Relaxed surfaces of DyPtP (P-6m2)

Miller indices refer to the conventional cell with roughly a = 4.1 Å, c = 3.9 Å. A slab's termination, or an adsorbate's site, needn't be the most stable one. Unless it was free, the lattice is the bulk crystal's, which may come from another functional.

A (10-11) slab with C added as an adsorbate (1 C, 6 Dy, 6 P and 6 Pt atoms), relaxed in RPBE with the first 10 atoms held:
19
Lattice="2.0741 5.3328 0 -6.2223 5.3328 0 0 0 21.535" pbc="T T F"
P -4.148 5.588 6.57
P 0 5.588 6.57
Dy -2.074 3.481 6.988
Dy -4.148 8.814 6.988
Pt 0 1.195 7.25
Pt -2.074 6.528 7.25
P 0 2.756 9.075
P -2.074 8.089 9.075
Dy -4.148 5.825 9.518
Dy 0 5.825 9.518
Pt -4.16 9.042 9.883
Pt -2.073 3.609 10.007
P -4.186 10.46 11.904
Dy 0.209 2.765 12.034
Dy -2.284 8.032 11.961
P -1.944 4.622 12.246
Pt -4.021 5.691 12.401
Pt -0.08 6.087 12.464
C -2.07 2.856 12.578

A (10-11) slab with C added as an adsorbate (1 C, 6 Dy, 6 P and 6 Pt atoms), relaxed in RPBE with the first 10 atoms held:
19
Lattice="2.0741 5.3328 0 -6.2223 5.3328 0 0 0 21.535" pbc="T T F"
P -4.148 5.588 6.57
P 0 5.588 6.57
Dy -2.074 3.481 6.988
Dy -4.148 8.814 6.988
Pt 0 1.195 7.25
Pt -2.074 6.528 7.25
P 0 2.756 9.075
P -2.074 8.089 9.075
Dy -4.148 5.825 9.518
Dy 0 5.825 9.518
Pt -2.08 3.698 9.885
Pt -4.156 8.87 10.062
Dy -0.171 3.007 12.034
P -2.086 5.082 11.997
Dy -1.917 8.014 11.999
Pt 0.094 5.999 12.425
Pt -4.18 6.054 12.356
P -4.057 9.629 12.519
C 0.026 0.741 12.712

A (10-11) slab (6 Dy, 6 P and 6 Pt atoms), relaxed in RPBE with the first 10 atoms held:
18
Lattice="2.0741 5.3328 0 -6.2223 5.3328 0 0 0 21.535" pbc="T T F"
P -4.148 5.588 6.57
P 0 5.588 6.57
Dy -2.074 3.481 6.988
Dy -4.148 8.814 6.988
Pt 0 1.195 7.25
Pt -2.074 6.528 7.25
P 0 2.756 9.075
P -2.074 8.089 9.075
Dy -4.148 5.825 9.518
Dy 0 5.825 9.518
Pt -2.075 3.654 9.989
Pt -4.148 8.993 9.986
Dy -0.002 2.742 11.986
Dy -2.077 8.065 11.976
P -4.155 10.332 12.029
P -2.08 4.943 12.083
Pt -4.147 5.899 12.384
Pt -0.012 5.902 12.382

A (10-11) slab with O added as an adsorbate (6 Dy, 1 O, 6 P and 6 Pt atoms), relaxed in RPBE with the first 10 atoms held:
19
Lattice="2.0741 5.3328 0 -6.2223 5.3328 0 0 0 21.535" pbc="T T F"
P -4.148 5.588 6.57
P 0 5.588 6.57
Dy -2.074 3.481 6.988
Dy -4.148 8.814 6.988
Pt 0 1.195 7.25
Pt -2.074 6.528 7.25
P 0 2.756 9.075
P -2.074 8.089 9.075
Dy -4.148 5.825 9.518
Dy 0 5.825 9.518
Pt -2.083 3.592 9.946
Pt -4.13 8.895 9.974
P -2.061 5.262 11.634
P -4.173 10.209 11.929
Dy -0.239 2.764 12.222
Dy -1.838 8.104 12.236
Pt -4.184 5.825 12.374
Pt 0.006 5.682 12.555
O -2.083 2.538 13.269

A (10-11) slab with O added as an adsorbate (6 Dy, 1 O, 6 P and 6 Pt atoms), relaxed in RPBE with the first 10 atoms held:
19
Lattice="2.0741 5.3328 0 -6.2223 5.3328 0 0 0 21.535" pbc="T T F"
Pt -4.148 5.848 6.657
Pt 0 5.848 6.657
P -2.074 4.916 6.999
P -4.148 10.248 6.999
Dy 0 2.692 7.05
Dy -2.074 8.025 7.05
Pt -2.074 3.562 9.075
Pt -4.148 8.895 9.075
Dy -4.148 5.825 9.518
Dy 0 5.825 9.518
P -0.003 2.62 9.924
P -2.076 7.976 9.95
Pt 0.061 1.014 11.723
Pt -2.119 6.237 11.674
Dy -2.156 3.296 12.128
Dy -4.091 8.732 12.135
P 0.013 5.454 12.508
P -4.144 5.705 12.651
O -4.155 4.049 13.083
